Relaxed surfaces of Y2CuS (Cmcm)

Miller indices refer to the conventional cell with roughly a = 3.9 Å, b = 22.6 Å, c = 3.9 Å. A slab's termination, or an adsorbate's site, needn't be the most stable one. Unless it was free, the lattice is the bulk crystal's, which may come from another functional.

A (010) slab (2 Cu, 2 S and 4 Y atoms), relaxed in r2SCAN with the first 4 atoms held:
8
Lattice="3.8844 0 0 0 3.9383 0 0 0 23.9571" pbc="T T F"
S 0 0.985 10.39
Y 1.942 2.954 10.54
Y 0 0.985 13.153
Cu 1.942 2.954 13.9
S 1.942 2.954 7.591
Y 0 0.985 7.808
Cu 1.942 0.985 15.473
Y 0 2.954 16.284

A (010) slab (2 Cu, 2 S and 4 Y atoms), relaxed in r2SCAN:
8
Lattice="3.8844 0 0 0 3.9383 0 0 0 23.9806" pbc="T T F"
S 0 0.985 7.559
Y 1.942 2.954 7.995
Y 0 0.985 10.432
Cu 1.942 2.954 11.125
Cu 1.942 0.985 12.855
Y 0 2.954 13.549
Y 1.942 0.985 15.986
S 0 2.954 16.421

A (111) slab (8 Cu, 8 S and 16 Y atoms), relaxed in r2SCAN:
32
Lattice="5.5316 0 0 1.3638 11.3545 0 0 0 24.7052" pbc="T T F"
Cu 0.589 1.143 7.824
Y 3.351 1.816 7.88
S 3.446 4.558 7.953
Y 0.674 4.412 8.231
S 6.218 7.153 8.26
Y 3.449 7.246 8.549
Y 6.175 9.862 8.803
Cu 3.39 10.619 8.754
Cu 3.455 0.73 10.397
Y 0.677 1.488 10.476
Y 3.458 4.06 10.809
S 0.692 4.233 10.865
S 3.472 6.794 11.157
Y 6.24 6.965 11.151
Y 3.466 9.556 11.422
Cu 6.229 10.279 11.572
Cu 0.743 0.401 13.133
Y 3.506 1.125 13.283
S 3.5 3.887 13.548
Y 0.732 3.716 13.555
S 6.279 6.448 13.84
Y 3.514 6.621 13.897
Y 6.295 9.193 14.229
Cu 3.517 9.951 14.308
Y 0.797 0.819 15.902
Cu 3.581 0.062 15.951
Y 3.523 3.435 16.156
S 0.753 3.528 16.445
Y 0.766 6.269 16.474
S 3.526 6.123 16.753
Y 3.62 8.865 16.826
Cu 6.382 9.538 16.881

A (101) slab (16 Cu, 16 S and 32 Y atoms), relaxed in r2SCAN:
64
Lattice="5.5316 0 0 0 22.5399 0 0 0 24.9794" pbc="T T F"
S 2.047 15.597 7.563
S 4.813 18.213 7.563
Cu 4.735 12.201 7.828
Y 1.961 12.868 7.801
Y 4.727 20.942 7.801
Cu 1.969 21.609 7.828
Y 4.808 15.491 7.862
Y 2.042 18.319 7.862
S 0.74 4.33 8.86
S 3.506 6.94 8.86
Cu 3.428 0.829 8.958
Cu 0.662 10.441 8.958
Y 0.689 1.572 9.088
Y 3.502 4.195 9.135
Y 0.736 7.075 9.135
Y 3.455 9.697 9.088
Cu 2.078 12.096 10.429
Y 4.824 12.855 10.428
Y 2.058 20.955 10.428
Cu 4.844 21.714 10.429
Y 2.064 15.436 10.46
S 4.831 15.627 10.5
S 2.065 18.182 10.5
Y 4.829 18.374 10.46
Y 3.519 1.563 11.726
Y 0.753 9.707 11.726
Cu 0.743 0.826 11.792
Y 0.771 4.176 11.751
S 3.535 4.337 11.775
S 0.769 6.932 11.775
Y 3.537 7.094 11.751
Cu 3.509 10.444 11.792
Cu 4.903 12.096 13.187
Y 4.875 15.446 13.228
S 2.111 15.607 13.204
S 4.877 18.202 13.204
Y 2.109 18.364 13.228
Cu 2.137 21.714 13.187
Y 2.127 12.833 13.254
Y 4.893 20.976 13.254
Y 3.583 4.166 14.519
S 0.815 4.358 14.48
S 3.581 6.912 14.48
Y 0.817 7.104 14.519
Cu 3.568 0.826 14.551
Y 0.822 1.585 14.552
Y 3.588 9.685 14.552
Cu 0.802 10.444 14.551
Y 2.144 15.465 15.844
Y 4.91 18.345 15.844
Y 4.957 12.842 15.891
Y 2.192 20.967 15.891
Cu 2.218 12.099 16.022
Cu 4.984 21.711 16.022
S 4.906 15.6 16.12
S 2.14 18.209 16.12
Y 0.838 4.221 17.118
Y 3.604 7.049 17.118
Cu 0.911 0.931 17.151
Y 3.685 1.598 17.178
Y 0.919 9.672 17.178
Cu 3.677 10.339 17.151
S 3.599 4.327 17.416
S 0.833 6.943 17.416
